Relaxed surfaces of Bi8IrIn3SbTa3O28 (P1)

Miller indices refer to the conventional cell with roughly a = 7.6 Å, b = 7.6 Å, c = 10.8 Å, alpha = 90.2°, beta = 90.6°, gamma = 90.3°. A slab's termination, or an adsorbate's site, needn't be the most stable one. Unless it was free, the lattice is the bulk crystal's, which may come from another functional.

A (01-1) slab (16 Bi, 6 In, 2 Ir, 56 O, 2 Sb and 6 Ta atoms), relaxed in r2SCAN with the first 36 atoms held:
88
Lattice="7.5917 0 0 0.1707 13.1373 0 0 0 26.2722" pbc="T T F"
Bi 5.953 9.949 10.832
Bi 4.105 6.519 10.941
Bi 1.818 3.61 11.064
Ta 7.652 6.675 11.279
Ta 3.904 13.053 11.3
Bi 5.624 2.957 11.499
Bi 0.314 0.032 11.631
Bi 2.17 9.723 11.743
O 3.653 4.485 11.826
O 1.508 7.64 12.241
O 5.115 0.997 12.334
O 6.266 7.458 12.296
O 0.336 10.705 12.279
O 2.265 0.783 12.398
O 0.249 4.985 12.389
O 3.912 11.574 12.581
O 6.227 3.14 13.691
O 0.068 0.416 13.777
O 1.577 3.045 13.815
O 2.658 9.621 13.86
O 3.88 6.757 13.995
O 5.471 9.768 14.022
Sb 0.135 4.297 14.291
Bi 3.597 4.585 14.305
Ir 1.905 1.102 14.407
In 5.734 1.08 14.424
In 5.756 7.676 14.355
In 1.99 7.627 14.456
Bi 7.438 10.619 14.479
Ta 3.964 11.052 14.522
O 1.635 5.509 14.796
O 7.697 8.485 14.839
O 6.417 5.666 14.909
O 5.452 12.193 14.928
O 2.563 12.324 15.013
O 3.764 1.779 15.06
O 2.608 1 7.549
O 6.048 7.458 7.632
O 4.073 11.227 7.57
O 0.153 4.77 7.744
O 1.691 7.281 7.651
O 5.037 3.541 7.853
Sb 7.652 8.618 7.877
Bi 3.671 8.993 7.934
O 5.359 1.006 7.977
Bi 7.335 1.893 8.049
O 0.249 12.856 7.989
In 2.206 12.083 8.135
In 5.803 5.496 8.198
In 5.86 12.075 8.2
Ir 1.851 5.505 8.279
Ta 3.758 2.219 8.367
O 1.842 9.997 8.43
O 2.384 3.551 8.827
O 6.556 10.194 8.816
O 3.76 6.054 8.855
O 7.676 8.051 9.896
O 4.18 8.909 10.007
O 3.852 1.726 10.2
O 7.353 1.982 10.21
O 1.522 5.588 10.197
O 2.429 12.493 10.217
O 6.079 5.686 10.341
O 5.307 12.119 10.309
O 7.507 3.568 16.052
O 1.364 1.196 16.255
O 5.361 7.71 16.442
O 2.492 8.119 16.425
O 4.074 10.415 16.374
O 6.023 1.312 16.487
O 3.793 4.813 16.581
O 7.444 10.814 16.724
Bi 5.827 5.701 17.177
Bi 4.159 2.051 17.282
Bi 1.819 12.511 17.435
Ta 7.541 2.322 17.591
Bi 0.736 8.519 17.588
Bi 5.607 11.546 17.601
O 0.68 6.325 17.815
Ta 4.015 8.553 17.789
O 3.607 0.103 17.927
O 1.496 3.267 18.244
Bi 2.373 5.196 18.332
O 0.286 0.646 18.486
O 6.09 3.081 18.45
O 4.269 6.89 18.599
O 5.297 9.683 18.607
O 2.446 9.11 18.745

A (01-1) slab (16 Bi, 6 In, 2 Ir, 56 O, 2 Sb and 6 Ta atoms), relaxed in r2SCAN with the first 35 atoms held:
88
Lattice="7.5917 0 0 0.1707 13.1373 0 0 0 27.2002" pbc="T T F"
O 6.07 1.423 11.387
O 4.117 4.532 11.391
O 5.251 7.661 11.402
O 2.396 7.936 11.425
Bi 5.922 5.557 11.942
O 7.592 10.797 11.871
Bi 4.074 2.126 12.051
Bi 1.958 12.355 12.174
Ta 0.03 2.283 12.389
Ta 3.874 8.66 12.41
Bi 5.764 11.702 12.609
Bi 0.454 8.777 12.742
O 3.622 0.092 12.936
Bi 2.139 5.331 12.854
O 6.235 3.066 13.406
O 1.478 3.248 13.352
O 0.305 6.312 13.389
O 5.255 9.742 13.444
O 0.219 0.593 13.5
O 2.405 9.528 13.509
O 3.881 7.182 13.691
O 6.367 11.885 14.802
O 0.208 9.16 14.887
O 1.717 11.79 14.926
O 2.627 5.228 14.97
O 3.85 2.364 15.106
O 5.44 5.375 15.133
Bi 3.567 0.192 15.416
Sb 0.275 13.042 15.401
In 5.726 3.284 15.466
Ir 2.045 9.846 15.517
In 5.874 9.825 15.534
In 1.96 3.234 15.566
Bi 7.407 6.226 15.59
Ta 3.934 6.659 15.633
O 4.471 12.447 8.157
O 2.808 9.754 8.723
O 0.128 0.311 8.792
O 6.107 2.874 8.798
O 3.987 6.848 8.77
O 1.65 2.872 8.87
O 5.559 9.788 8.885
Sb 7.59 4.103 9.128
Bi 3.629 4.708 9.189
In 5.619 0.839 9.254
In 5.806 7.737 9.327
In 2.153 7.802 9.325
Ta 4.012 11.08 9.329
Ir 1.775 1.035 9.385
Bi 7.427 10.762 9.447
O 1.719 5.613 9.467
O 0.18 8.482 9.488
O 6.329 5.673 9.8
O 3.686 1.58 9.999
O 2.517 12.327 10.015
O 5.772 11.982 10.243
O 0.084 3.805 11.125
O 1.42 1.253 11.281
O 3.945 10.336 11.276
O 1.61 1.143 15.804
O 6.365 1.262 16.019
O 5.49 7.76 15.982
O 2.541 7.93 16.083
O 0.085 3.964 16.194
O 3.887 10.513 16.182
O 7.633 12.407 17.261
O 1.518 9.946 17.439
O 4.031 6.057 17.509
O 5.504 3.442 17.711
O 2.313 4.02 17.68
O 6.157 10.082 17.659
O 3.645 0.236 17.761
O 7.184 6.121 17.929
Bi 6.219 0.742 18.289
Bi 4.156 10.74 18.296
Bi 0.206 4.022 18.39
Bi 1.74 8.036 18.405
O 0.586 1.711 18.697
Ta 4.024 4.131 18.66
Bi 5.435 7.167 18.815
Ta 0.168 10.89 18.776
O 3.666 8.685 18.955
Bi 2.362 0.708 19.407
O 1.715 11.829 19.387
O 6.449 11.99 19.575
O 0.382 9.246 19.679
O 3.646 2.769 19.778
O 4.748 5.388 19.87

A (010) slab (16 Bi, 6 In, 2 Ir, 56 O, 2 Sb and 6 Ta atoms), relaxed in r2SCAN with the first 36 atoms held:
88
Lattice="7.5917 0 0 0.1401 10.7435 0 0 0 28.9632" pbc="T T F"
Ta 7.591 5.533 11.542
Ta 3.763 0.236 11.639
O 1.447 6.878 11.765
O 6.205 6.761 11.915
O 2.597 9.43 11.932
Bi 7.376 10.602 11.856
O 5.409 9.644 11.978
Bi 1.756 2.913 13.147
O 3.591 4.068 13.26
O 0.188 4.802 13.427
O 7.636 9.075 13.388
In 5.695 8.135 13.464
O 3.723 0.703 13.554
In 1.929 8.153 13.575
O 3.819 7.178 13.705
O 7.39 1.469 13.805
Bi 5.563 2.635 13.881
O 1.574 6.627 15.082
O 6.355 6.821 15.083
O 2.335 9.625 15.104
Bi 3.536 5.59 15.22
O 5.189 9.388 15.246
Sb 0.073 5.347 15.375
Ta 3.672 0.043 15.486
O 6.165 4.057 15.56
Bi 0.253 0.331 15.688
O 5.054 1.524 15.699
O 1.515 4.052 15.715
O 2.204 1.388 15.876
Bi 5.861 7.989 16.908
O 4.055 6.834 17.055
O 7.598 1.889 17.212
Ir 1.844 2.814 17.326
O 7.557 6.012 17.258
In 5.673 2.806 17.352
O 3.82 10.327 17.388
O 1.714 6.13 7.049
O 6.56 6.765 7.296
O 2.302 9.831 7.352
O 5.104 9.292 7.543
Bi 3.446 4.948 7.648
Sb 0.156 5.328 7.867
Bi 0.413 0.241 8.016
O 4.939 1.388 8.035
O 6.319 4.077 7.965
Ta 3.891 10.679 8.029
O 1.572 3.928 8.237
O 2.229 1.334 8.373
Bi 5.774 7.827 8.893
O 4.022 6.46 9.109
In 5.757 2.694 9.497
O 0.067 1.723 9.692
O 3.703 3.693 9.713
O 0.226 6.097 9.659
Ir 1.856 2.705 9.763
O 0.378 9.525 9.76
O 3.807 10.11 9.815
Bi 2.081 8.247 10.121
O 6.071 4.273 11.065
O 5.184 1.417 11.2
O 1.365 4.022 11.28
Bi 4.103 5.209 11.278
O 2.307 1.5 11.376
O 3.704 3.734 17.436
O 0.246 9.404 17.479
Bi 2.044 8.282 17.607
O 1.352 4.062 18.832
O 6.005 4.319 18.825
O 2.248 1.603 18.914
Bi 3.984 5.187 18.998
O 5.157 1.57 19.078
Ta 3.591 0.28 19.297
Ta 7.534 5.556 19.25
O 1.423 6.955 19.345
O 2.442 9.527 19.504
Bi 7.411 10.685 19.486
O 6.125 6.791 19.645
O 5.384 9.786 19.613
O 3.764 3.823 20.646
O 7.319 1.717 20.811
Bi 1.512 3.04 20.782
O 0.291 4.896 20.984
In 1.89 8.17 21.035
In 5.556 8.242 20.986
O 3.635 0.781 21.141
Bi 5.177 2.344 21.198
O 7.567 8.996 21.209
O 3.734 7.77 21.751

A (100) slab (16 Bi, 6 In, 2 Ir, 56 O, 2 Sb and 6 Ta atoms), relaxed in r2SCAN with the first 34 atoms held:
88
Lattice="7.6323 0 0 -0.0705 10.7442 0 0 0 29.0356" pbc="T T F"
In 5.635 2.623 11.735
Bi 6.015 8.127 11.676
In 1.855 7.977 11.798
Bi 1.444 2.79 11.917
O 3.369 6.487 12.12
O 4.074 3.98 12.256
O 0.068 6.708 12.266
O 7.242 3.939 12.418
Bi 4.036 0.124 13.377
O 5.925 9.268 13.518
O 1.775 4.747 13.639
O 5.557 1.658 13.663
Ta 3.687 5.187 13.656
Sb 7.519 5.397 13.748
O 1.7 8.868 13.734
O 2.185 1.313 13.875
O 5.567 5.928 13.862
Bi 0.166 10.413 13.995
O 3.36 6.673 15.041
O 3.913 3.825 15.087
O 7.228 4.096 15.231
O 0.212 6.676 15.209
Bi 5.268 7.794 15.454
In 5.73 2.555 15.56
Ir 1.813 7.92 15.56
Bi 2.304 2.4 15.724
O 0.353 9.332 15.933
O 7.267 1.089 15.953
O 3.41 9.13 16.07
O 4.092 1.259 16.204
Bi 7.351 5.108 17.207
O 5.381 6.617 17.274
O 1.917 0.382 17.438
O 1.951 6.967 17.407
O 2.976 7.444 6.97
O 7.132 4.077 7.589
O 0.145 6.97 7.653
Bi 4.998 8.145 7.666
O 3.755 3.958 7.912
Bi 2.226 2.512 8.09
In 5.62 2.795 8.146
Ir 1.697 8.034 8.16
O 0.511 9.477 8.313
O 7.044 1.237 8.4
O 4.066 1.344 8.528
O 3.399 9.145 8.687
O 5.266 6.609 9.035
Bi 7.347 5.474 9.099
Ta 7.592 0.044 9.695
O 1.798 7.054 9.714
O 1.906 0.548 9.782
O 5.622 10.057 9.815
O 1.823 3.595 9.876
Ta 3.695 10.647 9.939
O 5.531 3.805 10.003
Bi 3.755 5.092 9.987
O 0.15 9.249 11.145
O 7.423 1.41 11.175
O 4.155 1.155 11.411
O 3.347 9.446 11.41
O 5.639 9.956 17.442
Ta -0.068 10.641 17.408
O 5.932 3.456 17.476
Bi 3.39 5.393 17.468
Ta 3.701 10.413 17.523
O 1.611 3.937 17.598
O 0.125 9.036 18.6
O 7.421 1.255 18.804
O 3.376 9.184 18.929
O 4.219 0.926 19.052
Bi 5.924 8.135 19.241
In 5.719 2.482 19.346
In 1.733 7.891 19.381
O 4.015 3.788 19.453
Bi 1.47 2.438 19.66
O 3.222 6.368 19.736
O 7.488 6.545 19.867
O 7.363 3.723 20.187
Ta 3.739 4.946 20.832
O 6.078 9.695 20.84
Bi 4.237 0.159 21.062
O 1.585 0.825 21.089
O 5.328 1.851 21.332
O 1.415 8.585 21.32
Sb 7.417 5.29 21.41
O 2.256 4.272 21.632
O 5.398 5.381 21.64
Bi 0.288 10.125 21.97

A (11-2) slab (24 Bi, 9 In, 3 Ir, 84 O, 3 Sb and 9 Ta atoms), relaxed in r2SCAN with the first 44 atoms held:
132
Lattice="10.7866 0 0 0.1059 15.088 0 0 0 25.3138" pbc="T T F"
O 6.8 13.009 11.275
O 7.375 1.671 11.433
O 7.271 9.203 11.431
Bi 5.14 11.471 11.36
O 10.004 13.218 11.442
In 0.056 7.502 11.481
O 3.748 9.407 11.527
Sb 10.789 11.413 11.46
Ir 0.12 15.066 11.537
Bi 5.734 0.227 11.567
O 4.384 1.923 11.628
O 3.632 13.076 11.624
O 0.8 1.879 11.732
Ta 0.044 3.681 11.675
O 10 5.546 11.661
O 3.598 5.598 11.657
O 6.873 5.961 11.743
O 0.728 9.572 11.694
Bi 5.39 3.898 11.992
Bi 5.667 7.726 11.951
O 1.415 11.832 12.813
O 1.429 4.289 12.939
O 1.572 14.686 12.939
O 1.679 7.255 12.998
O 9.527 11.105 12.972
O 9.55 3.428 13.081
O 9.421 7.762 13.084
O 9.589 0.311 13.199
Bi 2.374 9.413 13.178
Bi 2.541 1.542 13.305
Bi 8.528 5.783 13.267
Bi 8.233 12.884 13.298
Ta 2.829 5.7 13.411
In 8.113 1.899 13.474
In 8.217 9.445 13.477
Ta 2.765 13.097 13.467
O 6.503 0.359 13.711
O 6.649 3.434 13.727
O 4.149 4.213 13.814
O 6.969 11.141 13.806
O 4.015 11.724 13.821
O 6.588 8.049 13.894
O 4.167 6.981 14.039
O 3.963 14.653 13.987
O 5.365 1.618 7.017
O 5.969 13.347 7.376
Sb 5.616 7.581 7.503
O 6.261 5.462 7.736
O 1.637 5.655 7.699
O 1.635 9.281 7.738
Bi 0.585 11.663 7.748
O 1.869 13.305 7.71
In 5.495 3.536 7.844
O 5.046 9.623 7.828
O 9.004 1.682 7.855
Bi 0.294 4.025 7.894
O 7.863 10.302 7.92
Ta 5.486 0.002 7.969
Bi 0.117 0.068 8.045
O 1.511 1.932 7.958
Bi 0.335 7.539 8.027
Ir 5.903 11.416 8.104
O 9.889 13.134 8.058
O 9.582 5.566 8.168
O 4.153 7.265 8.819
O 7.04 7.746 8.906
O 3.833 3.829 8.998
O 4.131 15.054 9.096
O 6.833 0.333 9.188
O 7.039 3.281 9.19
Bi 3.234 9.375 9.165
O 4.231 11.831 9.187
Bi 7.829 5.524 9.323
In 2.837 5.668 9.55
Bi 8.284 12.94 9.534
Ta 8.351 1.851 9.559
Ta 8.033 9.404 9.568
In 2.791 13.329 9.647
Bi 2.592 2.094 9.713
O 9.595 8.244 9.728
O 6.326 10.503 9.735
O 1.409 7.243 9.867
O 1.181 11.719 9.874
O 9.521 0.28 10.014
O 1.238 4.073 9.98
O 1.367 14.891 9.963
O 9.568 3.157 10.215
O 9.254 10.988 10.174
O 4.53 1.887 15.199
O 1.912 5.5 15.188
O 1.784 13.118 15.169
Sb 5.356 0.04 15.318
O 1.565 1.689 15.268
Ir 5.434 3.748 15.327
In 5.475 11.249 15.313
O 9.173 1.998 15.415
O 9.18 9.44 15.371
Bi 0.348 3.873 15.484
O 6.276 5.602 15.53
O 9.217 13.056 15.47
O 6.294 13.325 15.46
Ta 5.42 7.49 15.606
O 4.527 9.296 15.632
Bi 10.85 14.988 15.656
Bi 0.238 11.254 16.029
O 1.48 9.357 16.083
O 9.543 5.335 16.168
O 6.904 3.31 16.491
Bi 0.2 7.436 16.451
O 6.713 0.644 16.614
O 6.904 8.188 16.651
O 4.217 3.923 16.787
O 6.962 10.948 16.848
O 4.215 14.818 16.78
O 4.282 6.913 16.934
O 4.12 11.693 16.887
Ta 8.261 1.706 17.011
Ta 8.352 9.477 16.988
Bi 2.83 1.738 17.081
Bi 7.881 12.919 17.086
In 2.781 13.295 17.06
O 1.49 3.651 17.243
In 2.801 5.429 17.156
O 1.562 15.001 17.311
O 9.33 0.228 17.431
Bi 7.853 5.021 17.379
Bi 3.142 9.868 17.38
O 9.401 11.094 17.532
O 1.603 11.608 17.637
O 9.504 8.253 17.84
O 1.458 6.78 17.905
O 8.73 3.127 18.152
